Relaxed structures from a DFT study of the reaction SiMe3(NMe2) → SiMe3* + NMe2* (dissociative adsorption) on bare Ge(100), with buckled dimers (p(2×2))

They can include metastable forms and reference structures, such as a clean host or a free molecule. Learned potentials proposed many of the starting structures, and made any amorphous part.

A slab (C5Ge56H31NSi), relaxed in r2SCAN+rVV10 with the first 32 atoms held:
94
Lattice="11.3135 0 0 0 11.3135 0 0 0 27.5" pbc="T T F"
H 3.683 0.842 6.007
H 9.322 0.855 6
H 4.815 1.974 6.007
H 10.459 1.992 6
H 0.855 3.665 6
H 6.498 3.683 6.007
H 1.992 4.802 6
H 7.63 4.815 6.007
H 3.665 6.511 6
H 9.34 6.498 6.007
H 4.802 7.649 6
H 10.472 7.63 6.007
H 0.842 9.34 6.007
H 6.511 9.322 6
H 1.974 10.472 6.007
H 7.649 10.459 6
Ge 2.828 0 6.938
Ge 8.485 0 6.938
Ge 0 2.828 6.938
Ge 5.657 2.828 6.938
Ge 2.828 5.657 6.938
Ge 8.485 5.657 6.938
Ge 0 8.485 6.938
Ge 5.657 8.485 6.938
Ge 1.414 1.414 8.352
Ge 7.071 1.414 8.352
Ge 4.243 4.243 8.352
Ge 9.899 4.243 8.352
Ge 1.414 7.071 8.352
Ge 7.071 7.071 8.352
Ge 4.243 9.899 8.352
Ge 9.899 9.899 8.352
Ge 11.307 0.009 9.761
Ge 8.528 2.786 9.763
Ge 2.776 2.881 9.755
Ge 0.007 5.65 9.76
Ge 5.647 5.663 9.761
Ge 2.87 8.442 9.763
Ge 8.445 8.526 9.755
Ge 5.667 11.304 9.756
Ge 4.216 1.441 11.06
Ge 7.1 4.231 11.087
Ge 9.878 7.095 11.081
Ge 1.426 9.871 11.087
Ge 9.926 1.396 11.265
Ge 1.388 4.268 11.268
Ge 4.261 7.044 11.264
Ge 7.055 9.915 11.252
Ge 2.832 0.007 12.447
Ge 5.65 2.825 12.448
Ge 8.506 5.648 12.471
Ge 0.009 8.466 12.473
Ge 11.307 2.84 12.733
Ge 2.817 5.663 12.733
Ge 5.677 8.467 12.708
Ge 8.503 11.292 12.709
Ge 1.574 1.444 14.048
Ge 7.103 1.546 14.017
Ge 4.208 4.081 14.049
Ge 4.109 9.869 14.015
Ge 9.749 4.257 14.056
Ge 7.245 7.093 14.058
Ge 1.4 7.221 14.056
Ge 9.873 9.722 14.062
Ge 4.984 0.674 14.821
Ge 6.35 4.955 14.807
Ge 0.697 10.617 14.808
Ge 10.739 6.231 15.198
Ge 8.014 3.256 15.596
Ge 2.4 8.957 15.595
Ge 3.301 2.353 15.654
Ge 8.908 8.056 15.698
H 0.416 3.519 16.19
H 2.138 5.243 16.186
H 10.242 3.747 17.128
C 11.308 3.97 17.091
N 0.222 5.437 17.069
C 1.689 5.662 17.089
H 1.913 6.727 17.13
H 8.499 5.855 17.507
H 11.111 8.473 17.495
H 0.498 3.529 17.957
H 2.131 5.154 17.952
C 8.944 5.796 18.501
Si 10.754 6.222 18.529
C 11.175 8.033 18.492
H 8.773 4.788 18.886
H 0.871 8.209 18.871
H 8.399 6.497 19.139
H 10.475 8.579 19.13
H 0.026 4.397 20.144
C 0.202 5.47 20.061
H 1.275 5.654 20.139
H 11.046 5.94 20.931

A slab (C5Ge56H31NSi), relaxed in r2SCAN+rVV10 with the first 32 atoms held:
94
Lattice="11.3135 0 0 0 11.3135 0 0 0 27.5" pbc="T T F"
H 3.683 0.842 6.007
H 9.322 0.855 6
H 4.815 1.974 6.007
H 10.459 1.992 6
H 0.855 3.665 6
H 6.498 3.683 6.007
H 1.992 4.802 6
H 7.63 4.815 6.007
H 3.665 6.511 6
H 9.34 6.498 6.007
H 4.802 7.649 6
H 10.472 7.63 6.007
H 0.842 9.34 6.007
H 6.511 9.322 6
H 1.974 10.472 6.007
H 7.649 10.459 6
Ge 2.828 0 6.938
Ge 8.485 0 6.938
Ge 0 2.828 6.938
Ge 5.657 2.828 6.938
Ge 2.828 5.657 6.938
Ge 8.485 5.657 6.938
Ge 0 8.485 6.938
Ge 5.657 8.485 6.938
Ge 1.414 1.414 8.352
Ge 7.071 1.414 8.352
Ge 4.243 4.243 8.352
Ge 9.899 4.243 8.352
Ge 1.414 7.071 8.352
Ge 7.071 7.071 8.352
Ge 4.243 9.899 8.352
Ge 9.899 9.899 8.352
Ge 11.303 0.011 9.752
Ge 8.52 2.794 9.759
Ge 2.79 2.874 9.756
Ge 0.013 5.651 9.764
Ge 5.65 5.663 9.765
Ge 2.882 8.431 9.762
Ge 8.44 8.524 9.756
Ge 5.663 11.301 9.764
Ge 4.233 1.45 11.081
Ge 7.09 4.224 11.099
Ge 9.863 7.082 11.08
Ge 1.438 9.876 11.058
Ge 9.915 1.398 11.244
Ge 1.421 4.279 11.262
Ge 4.272 7.042 11.282
Ge 7.035 9.893 11.262
Ge 2.825 0.004 12.434
Ge 11.309 8.49 12.434
Ge 5.633 2.853 12.487
Ge 8.46 5.682 12.487
Ge 8.461 0 12.678
Ge 0 2.852 12.678
Ge 2.859 5.649 12.766
Ge 5.665 8.455 12.766
Ge 1.551 1.464 13.999
Ge 7.093 1.551 14.022
Ge 9.762 4.221 14.022
Ge 1.429 7.242 14.036
Ge 9.847 9.762 14
Ge 4.07 9.884 14.036
Ge 4.278 4.09 14.128
Ge 7.222 7.035 14.129
Ge 4.957 0.696 14.826
Ge 10.618 6.356 14.828
Ge 0.642 10.67 14.769
Ge 6.342 4.971 15.245
Ge 3.235 2.349 15.624
Ge 8.158 3.155 15.605
Ge 8.963 8.078 15.625
Ge 2.303 9.01 15.604
H 3.107 5.893 16.133
H 5.416 8.21 16.136
C 3.144 5.944 17.222
C 5.367 8.169 17.226
N 6.037 5.275 17.377
H 4.701 3.626 17.536
H 7.688 6.608 17.534
H 2.374 6.653 17.538
H 4.66 8.938 17.546
H 2.879 4.959 17.613
H 6.354 8.431 17.616
H 6.423 3.214 17.654
H 8.097 4.886 17.658
C 5.664 3.948 17.933
C 7.364 5.648 17.933
Si 4.784 6.527 17.858
H 5.614 3.999 19.024
H 7.311 5.701 19.024
C 4.719 6.591 19.725
H 3.968 7.339 19.997
H 4.409 5.648 20.179
H 5.66 6.904 20.179

A slab (C5Ge56H31NSi), relaxed in r2SCAN+rVV10 with the first 32 atoms held:
94
Lattice="11.3135 0 0 0 11.3135 0 0 0 27.5" pbc="T T F"
H 3.683 0.842 6.007
H 9.322 0.855 6
H 4.815 1.974 6.007
H 10.459 1.992 6
H 0.855 3.665 6
H 6.498 3.683 6.007
H 1.992 4.802 6
H 7.63 4.815 6.007
H 3.665 6.511 6
H 9.34 6.498 6.007
H 4.802 7.649 6
H 10.472 7.63 6.007
H 0.842 9.34 6.007
H 6.511 9.322 6
H 1.974 10.472 6.007
H 7.649 10.459 6
Ge 2.828 0 6.938
Ge 8.485 0 6.938
Ge 0 2.828 6.938
Ge 5.657 2.828 6.938
Ge 2.828 5.657 6.938
Ge 8.485 5.657 6.938
Ge 0 8.485 6.938
Ge 5.657 8.485 6.938
Ge 1.414 1.414 8.352
Ge 7.071 1.414 8.352
Ge 4.243 4.243 8.352
Ge 9.899 4.243 8.352
Ge 1.414 7.071 8.352
Ge 7.071 7.071 8.352
Ge 4.243 9.899 8.352
Ge 9.899 9.899 8.352
Ge 11.308 0.009 9.761
Ge 8.529 2.785 9.763
Ge 2.776 2.881 9.755
Ge 0.007 5.65 9.76
Ge 5.649 5.662 9.761
Ge 2.872 8.441 9.763
Ge 8.444 8.526 9.755
Ge 5.667 11.303 9.756
Ge 4.217 1.442 11.059
Ge 7.101 4.231 11.088
Ge 9.876 7.093 11.082
Ge 1.427 9.871 11.085
Ge 9.927 1.395 11.265
Ge 1.389 4.268 11.268
Ge 4.262 7.042 11.264
Ge 7.056 9.915 11.253
Ge 2.835 0.006 12.445
Ge 5.652 2.825 12.449
Ge 8.508 5.645 12.474
Ge 0.01 8.464 12.47
Ge 11.307 2.839 12.734
Ge 2.819 5.662 12.733
Ge 5.68 8.465 12.708
Ge 8.505 11.292 12.71
Ge 1.576 1.444 14.046
Ge 7.106 1.548 14.019
Ge 4.212 4.081 14.05
Ge 4.113 9.866 14.012
Ge 9.752 4.256 14.061
Ge 7.249 7.094 14.06
Ge 1.402 7.222 14.052
Ge 9.875 9.721 14.061
Ge 4.989 0.669 14.819
Ge 6.352 4.958 14.809
Ge 0.7 10.618 14.805
Ge 10.744 6.234 15.199
Ge 8.014 3.258 15.602
Ge 2.404 8.956 15.591
Ge 3.305 2.349 15.652
Ge 8.911 8.057 15.7
H 0.417 3.519 16.201
H 2.143 5.231 16.167
H 10.242 3.766 17.133
C 11.31 3.978 17.099
N 0.238 5.442 17.07
C 1.708 5.653 17.075
H 1.943 6.716 17.115
H 11.095 8.494 17.484
H 8.522 5.887 17.557
H 2.153 5.14 17.933
H 0.492 3.536 17.968
C 8.987 5.812 18.541
Si 10.796 6.241 18.535
C 11.211 8.052 18.475
H 0.925 8.23 18.801
H 8.826 4.798 18.912
H 10.545 8.597 19.15
H 8.455 6.501 19.202
H 0.132 4.431 20.148
C 0.275 5.51 20.062
H 1.342 5.725 20.128
H 11.114 5.966 20.936

A slab (C5Ge56H31NSi), relaxed in r2SCAN+rVV10 with the first 32 atoms held:
94
Lattice="11.3135 0 0 0 11.3135 0 0 0 27.5" pbc="T T F"
H 3.683 0.842 6.007
H 9.322 0.855 6
H 4.815 1.974 6.007
H 10.459 1.992 6
H 0.855 3.665 6
H 6.498 3.683 6.007
H 1.992 4.802 6
H 7.63 4.815 6.007
H 3.665 6.511 6
H 9.34 6.498 6.007
H 4.802 7.648 6
H 10.472 7.63 6.007
H 0.842 9.34 6.007
H 6.511 9.322 6
H 1.974 10.472 6.007
H 7.648 10.459 6
Ge 2.828 0 6.938
Ge 8.485 0 6.938
Ge 0 2.828 6.938
Ge 5.657 2.828 6.938
Ge 2.828 5.657 6.938
Ge 8.485 5.657 6.938
Ge 0 8.485 6.938
Ge 5.657 8.485 6.938
Ge 1.414 1.414 8.352
Ge 7.071 1.414 8.352
Ge 4.243 4.243 8.352
Ge 9.899 4.243 8.352
Ge 1.414 7.071 8.352
Ge 7.071 7.071 8.352
Ge 4.243 9.899 8.352
Ge 9.899 9.899 8.352
Ge 11.308 0.008 9.76
Ge 8.53 2.785 9.762
Ge 2.775 2.881 9.754
Ge 0.007 5.65 9.76
Ge 5.648 5.663 9.76
Ge 2.872 8.441 9.763
Ge 8.444 8.526 9.755
Ge 5.667 11.303 9.756
Ge 4.213 1.439 11.058
Ge 7.099 4.229 11.085
Ge 9.876 7.094 11.08
Ge 1.425 9.869 11.086
Ge 9.928 1.395 11.264
Ge 1.389 4.269 11.267
Ge 4.263 7.043 11.264
Ge 7.055 9.916 11.253
Ge 2.831 0.004 12.447
Ge 5.649 2.822 12.444
Ge 8.506 5.645 12.47
Ge 0.009 8.463 12.471
Ge 11.308 2.84 12.732
Ge 2.818 5.664 12.732
Ge 5.679 8.467 12.709
Ge 8.505 11.292 12.707
Ge 1.579 1.45 14.048
Ge 7.105 1.547 14.013
Ge 4.214 4.083 14.045
Ge 4.109 9.865 14.018
Ge 9.75 4.256 14.054
Ge 7.253 7.099 14.06
Ge 1.4 7.22 14.055
Ge 9.878 9.724 14.058
Ge 4.988 0.671 14.818
Ge 6.357 4.96 14.803
Ge 0.701 10.623 14.806
Ge 10.74 6.229 15.197
Ge 8.016 3.255 15.594
Ge 2.398 8.956 15.597
Ge 3.309 2.356 15.652
Ge 8.917 8.061 15.699
H 0.417 3.512 16.174
H 2.137 5.23 16.174
H 10.248 3.732 17.122
C 0 3.957 17.08
N 0.225 5.425 17.063
C 1.692 5.649 17.08
H 1.917 6.714 17.12
H 8.492 5.91 17.516
H 11.104 8.465 17.524
H 0.509 3.514 17.94
H 2.137 5.141 17.94
C 8.949 5.793 18.499
Si 10.762 6.201 18.53
C 11.191 8.009 18.511
H 8.771 4.768 18.832
H 0.897 8.177 18.869
H 8.42 6.464 19.181
H 10.51 8.548 19.174
H 0.017 4.352 20.123
C 0.202 5.426 20.054
H 1.276 5.599 20.135
H 11.049 5.887 20.929

A slab (C5Ge56H31NSi), relaxed in r2SCAN+rVV10 with the first 32 atoms held:
94
Lattice="11.3135 0 0 0 11.3135 0 0 0 27.5" pbc="T T F"
H 3.683 0.842 6.007
H 9.322 0.855 6
H 4.815 1.974 6.007
H 10.459 1.992 6
H 0.855 3.665 6
H 6.498 3.683 6.007
H 1.992 4.802 6
H 7.63 4.815 6.007
H 3.665 6.511 6
H 9.34 6.498 6.007
H 4.802 7.649 6
H 10.472 7.63 6.007
H 0.842 9.34 6.007
H 6.511 9.322 6
H 1.974 10.472 6.007
H 7.649 10.459 6
Ge 2.828 0 6.938
Ge 8.485 0 6.938
Ge 0 2.828 6.938
Ge 5.657 2.828 6.938
Ge 2.828 5.657 6.938
Ge 8.485 5.657 6.938
Ge 0 8.485 6.938
Ge 5.657 8.485 6.938
Ge 1.414 1.414 8.352
Ge 7.071 1.414 8.352
Ge 4.243 4.243 8.352
Ge 9.899 4.243 8.352
Ge 1.414 7.071 8.352
Ge 7.071 7.071 8.352
Ge 4.243 9.899 8.352
Ge 9.899 9.899 8.352
Ge 11.309 0.003 9.763
Ge 8.52 2.793 9.756
Ge 2.793 2.866 9.759
Ge 0.013 5.649 9.76
Ge 5.641 5.671 9.757
Ge 2.876 8.437 9.762
Ge 8.446 8.526 9.76
Ge 5.666 11.3 9.761
Ge 4.23 1.433 11.086
Ge 7.082 4.228 11.074
Ge 9.875 7.083 11.082
Ge 1.44 9.868 11.09
Ge 9.915 1.4 11.248
Ge 1.414 4.273 11.255
Ge 4.263 7.051 11.274
Ge 7.041 9.907 11.264
Ge 8.44 5.693 12.447
Ge 2.826 0.004 12.473
Ge 5.625 2.864 12.452
Ge 11.305 8.479 12.475
Ge 0.009 2.833 12.684
Ge 2.847 5.643 12.744
Ge 5.671 8.467 12.746
Ge 8.489 11.308 12.7
Ge 7.003 1.495 13.999
Ge 9.799 4.291 13.971
Ge 1.551 1.456 14.051
Ge 4.286 4.113 14.07
Ge 7.2 7.031 14.075
Ge 1.46 7.227 14.068
Ge 9.857 9.749 14.061
Ge 4.075 9.845 14.066
Ge 10.624 6.4 14.837
Ge 0.671 10.639 14.835
Ge 4.872 0.685 14.853
Ge 7.851 3.425 15.268
Ge 6.094 5.221 15.345
Ge 3.248 2.423 15.636
Ge 8.897 8.044 15.646
Ge 2.354 8.952 15.672
H 10.136 1.646 16.473
H 8.551 0.84 16.552
H 2.951 6.026 16.675
H 5.232 8.324 16.806
C 9.163 1.627 16.998
N 8.469 2.903 16.951
H 10.256 4.047 17.198
H 8.737 4.909 17.514
Si 5.303 5.938 17.516
C 9.236 3.942 17.613
C 3.455 5.642 17.566
H 3.22 4.58 17.655
C 5.64 7.775 17.659
H 6.71 7.988 17.714
H 9.357 1.354 18.041
H 3.032 6.163 18.431
H 5.162 8.167 18.562
H 9.332 3.715 18.68
H 6.143 3.94 18.754
C 6.115 5.017 18.929
H 7.138 5.358 19.095
H 5.549 5.201 19.847

A slab (C5Ge56H31NSi), relaxed in r2SCAN+rVV10 with the first 32 atoms held:
94
Lattice="11.3135 0 0 0 11.3135 0 0 0 27.5" pbc="T T F"
H 3.683 0.842 6.007
H 9.322 0.855 6
H 4.815 1.974 6.007
H 10.459 1.992 6
H 0.855 3.665 6
H 6.498 3.683 6.007
H 1.992 4.802 6
H 7.63 4.815 6.007
H 3.665 6.511 6
H 9.34 6.498 6.007
H 4.802 7.649 6
H 10.472 7.63 6.007
H 0.842 9.34 6.007
H 6.511 9.322 6
H 1.974 10.472 6.007
H 7.649 10.459 6
Ge 2.828 0 6.938
Ge 8.485 0 6.938
Ge 0 2.828 6.938
Ge 5.657 2.828 6.938
Ge 2.828 5.657 6.938
Ge 8.485 5.657 6.938
Ge 0 8.485 6.938
Ge 5.657 8.485 6.938
Ge 1.414 1.414 8.352
Ge 7.071 1.414 8.352
Ge 4.243 4.243 8.352
Ge 9.899 4.243 8.352
Ge 1.414 7.071 8.352
Ge 7.071 7.071 8.352
Ge 4.243 9.899 8.352
Ge 9.899 9.899 8.352
Ge 11.308 0.002 9.764
Ge 8.519 2.795 9.756
Ge 2.794 2.869 9.756
Ge 0.01 5.651 9.762
Ge 5.639 5.671 9.759
Ge 2.875 8.437 9.763
Ge 8.445 8.527 9.758
Ge 5.667 11.297 9.759
Ge 4.231 1.433 11.076
Ge 7.08 4.228 11.078
Ge 9.869 7.086 11.085
Ge 1.436 9.866 11.092
Ge 9.913 1.401 11.246
Ge 1.418 4.278 11.252
Ge 4.262 7.053 11.277
Ge 7.039 9.901 11.263
Ge 2.824 0.012 12.462
Ge 5.625 2.855 12.451
Ge 8.427 5.704 12.452
Ge 11.306 8.474 12.483
Ge 0.01 2.84 12.673
Ge 2.848 5.645 12.75
Ge 8.487 11.303 12.694
Ge 5.668 8.467 12.752
Ge 1.548 1.464 14.038
Ge 7.015 1.492 13.999
Ge 9.813 4.312 13.951
Ge 4.288 4.107 14.067
Ge 7.189 7.033 14.102
Ge 1.47 7.234 14.084
Ge 9.846 9.745 14.061
Ge 4.08 9.867 14.055
Ge 0.659 10.65 14.816
Ge 4.879 0.702 14.86
Ge 10.628 6.412 14.853
Ge 7.881 3.426 15.24
Ge 6.101 5.192 15.352
Ge 3.232 2.43 15.637
Ge 8.89 8.055 15.67
Ge 2.354 8.99 15.654
H 8.807 0.881 16.425
H 10.314 1.827 16.39
C 9.346 1.699 16.909
N 8.542 2.909 16.913
H 3.339 6.823 17.042
H 2.981 5.089 17.113
H 10.194 4.243 17.163
C 9.214 3.988 17.61
H 8.6 4.893 17.6
Si 5.378 5.517 17.631
C 3.547 5.897 17.582
H 6.116 7.88 17.833
H 9.563 1.399 17.94
H 5.002 3.146 18.213
C 6.283 6.963 18.404
H 7.361 6.809 18.467
H 6.672 3.582 18.566
C 5.643 3.941 18.603
H 3.173 6.021 18.604
H 9.392 3.707 18.654
H 5.905 7.126 19.418
H 5.365 4.111 19.648

A slab (C5Ge56H31NSi), relaxed in r2SCAN+rVV10 with the first 32 atoms held:
94
Lattice="11.3135 0 0 0 11.3135 0 0 0 27.5" pbc="T T F"
H 3.683 0.842 6.007
H 9.322 0.855 6
H 4.815 1.974 6.007
H 10.459 1.992 6
H 0.855 3.665 6
H 6.498 3.683 6.007
H 1.992 4.802 6
H 7.63 4.815 6.007
H 3.665 6.511 6
H 9.34 6.498 6.007
H 4.802 7.649 6
H 10.472 7.63 6.007
H 0.842 9.34 6.007
H 6.511 9.322 6
H 1.974 10.472 6.007
H 7.649 10.459 6
Ge 2.828 0 6.938
Ge 8.485 0 6.938
Ge 0 2.828 6.938
Ge 5.657 2.828 6.938
Ge 2.828 5.657 6.938
Ge 8.485 5.657 6.938
Ge 0 8.485 6.938
Ge 5.657 8.485 6.938
Ge 1.414 1.414 8.352
Ge 7.071 1.414 8.352
Ge 4.243 4.243 8.352
Ge 9.899 4.243 8.352
Ge 1.414 7.071 8.352
Ge 7.071 7.071 8.352
Ge 4.243 9.899 8.352
Ge 9.899 9.899 8.352
Ge 11.308 0.004 9.763
Ge 8.52 2.793 9.755
Ge 2.792 2.868 9.758
Ge 0.012 5.649 9.761
Ge 5.641 5.671 9.757
Ge 2.876 8.437 9.761
Ge 8.445 8.527 9.76
Ge 5.665 11.299 9.76
Ge 4.23 1.435 11.082
Ge 7.084 4.229 11.074
Ge 9.873 7.085 11.082
Ge 1.44 9.869 11.087
Ge 9.915 1.4 11.248
Ge 1.413 4.274 11.255
Ge 4.263 7.051 11.274
Ge 7.04 9.906 11.264
Ge 5.624 2.865 12.45
Ge 8.438 5.696 12.45
Ge 2.824 0.008 12.47
Ge 11.306 8.482 12.473
Ge 0.006 2.835 12.686
Ge 2.846 5.644 12.743
Ge 5.669 8.467 12.746
Ge 8.488 11.308 12.699
Ge 7.003 1.494 13.995
Ge 9.796 4.292 13.974
Ge 1.55 1.458 14.052
Ge 4.286 4.114 14.067
Ge 7.194 7.033 14.08
Ge 1.46 7.23 14.065
Ge 9.855 9.75 14.059
Ge 4.072 9.846 14.061
Ge 4.873 0.685 14.849
Ge 10.621 6.403 14.834
Ge 0.671 10.639 14.836
Ge 7.848 3.424 15.266
Ge 6.091 5.218 15.347
Ge 3.251 2.421 15.637
Ge 8.897 8.048 15.649
Ge 2.357 8.952 15.671
H 10.107 1.615 16.458
H 8.51 0.832 16.557
H 2.967 6.089 16.655
C 9.138 1.612 16.994
N 8.461 2.897 16.95
H 5.33 8.295 16.951
H 10.259 4.031 17.177
H 8.748 4.898 17.523
C 3.438 5.657 17.542
Si 5.298 5.876 17.535
C 9.244 3.928 17.607
H 3.16 4.603 17.594
C 5.71 7.686 17.776
H 6.786 7.855 17.851
H 9.339 1.34 18.035
H 3.022 6.168 18.417
H 9.358 3.693 18.671
H 6.023 3.778 18.668
H 5.239 8.048 18.696
C 6.039 4.842 18.909
H 7.071 5.123 19.121
H 5.456 4.996 19.823

A slab (C5Ge56H31NSi), relaxed in r2SCAN+rVV10 with the first 32 atoms held:
94
Lattice="11.3135 0 0 0 11.3135 0 0 0 27.5" pbc="T T F"
H 3.683 0.842 6.007
H 9.322 0.855 6
H 4.815 1.974 6.007
H 10.459 1.992 6
H 0.855 3.665 6
H 6.498 3.683 6.007
H 1.992 4.802 6
H 7.63 4.815 6.007
H 3.665 6.511 6
H 9.34 6.498 6.007
H 4.802 7.648 6
H 10.472 7.63 6.007
H 0.842 9.34 6.007
H 6.511 9.322 6
H 1.974 10.472 6.007
H 7.648 10.459 6
Ge 2.828 0 6.938
Ge 8.485 0 6.938
Ge 0 2.828 6.938
Ge 5.657 2.828 6.938
Ge 2.828 5.657 6.938
Ge 8.485 5.657 6.938
Ge 0 8.485 6.938
Ge 5.657 8.485 6.938
Ge 1.414 1.414 8.352
Ge 7.071 1.414 8.352
Ge 4.243 4.243 8.352
Ge 9.899 4.243 8.352
Ge 1.414 7.071 8.352
Ge 7.071 7.071 8.352
Ge 4.243 9.899 8.352
Ge 9.899 9.899 8.352
Ge 11.304 0.01 9.756
Ge 8.527 2.787 9.758
Ge 2.782 2.878 9.761
Ge 0.014 5.642 9.761
Ge 5.642 5.665 9.755
Ge 2.87 8.444 9.759
Ge 8.452 8.521 9.758
Ge 5.663 11.308 9.764
Ge 4.211 1.44 11.086
Ge 7.083 4.222 11.073
Ge 9.885 7.085 11.083
Ge 1.42 9.871 11.076
Ge 9.932 1.405 11.256
Ge 1.4 4.266 11.277
Ge 4.254 7.041 11.258
Ge 7.06 9.915 11.251
Ge 8.504 5.62 12.44
Ge 5.663 2.822 12.474
Ge 0.045 8.439 12.462
Ge 2.813 11.305 12.458
Ge 8.492 0.007 12.697
Ge 11.306 2.838 12.737
Ge 2.822 5.673 12.746
Ge 5.654 8.485 12.695
Ge 9.744 4.255 14.041
Ge 7.18 7.032 13.997
Ge 9.95 9.796 13.99
Ge 4.098 9.874 14.028
Ge 1.575 1.453 14.067
Ge 7.128 1.564 14.061
Ge 4.211 4.088 14.069
Ge 1.403 7.202 14.092
Ge 4.986 0.686 14.811
Ge 6.366 4.9 14.866
Ge 0.762 10.614 14.866
Ge 10.784 6.132 15.239
Ge 9.045 7.943 15.326
Ge 3.303 2.36 15.668
Ge 8.095 3.251 15.67
Ge 2.435 8.903 15.655
H 11.241 3.555 16.524
H 6.765 10.437 16.478
H 5.87 8.921 16.66
H 1.474 4.332 16.934
N 11.061 5.595 17.005
C 6.606 9.575 17.134
C 0.395 4.306 17.166
Si 8.235 8.701 17.445
H 9.519 10.816 17.511
H 1.427 6.7 17.731
H 11.197 7.565 17.711
C 0.341 6.589 17.879
H 7.229 6.545 18.119
H 6.178 9.939 18.073
H 0.292 3.968 18.204
C 9.435 9.946 18.168
H 10.438 9.544 18.324
C 7.989 7.207 18.541
H 8.907 6.626 18.64
H 0.176 6.311 18.928
H 9.065 10.3 19.135
H 7.654 7.508 19.538
